Relaxed crystal structures

K2TiTeO6 (R3), relaxed in r2SCAN+rVV10:
{"group": "R3", "cell": {"a": 5.299, "c": 17.912}, "sites": [["K", "3a", 0, 0, 0], ["K", "3a", 0, 0, 0.2829], ["Ti", "3a", 0, 0, 0.4788], ["Te", "3a", 0, 0, 0.8026], ["O", "9b", 0.0001, 0.4069, 0.0772], ["O", "9b", 0.0732, 0.7288, 0.5345]]}

K2TiTeO6 (P-31c), relaxed in r2SCAN+rVV10:
{"group": "P-31c", "cell": {"a": 5.291, "c": 11.961}, "sites": [["K", "4f", "1/3", "2/3", 0.5379], ["Ti", "2c", "1/3", "2/3", 0.25], ["Te", "2a", 0, 0, 0.25], ["O", "12i", 0.261, 0.3288, 0.3428]]}
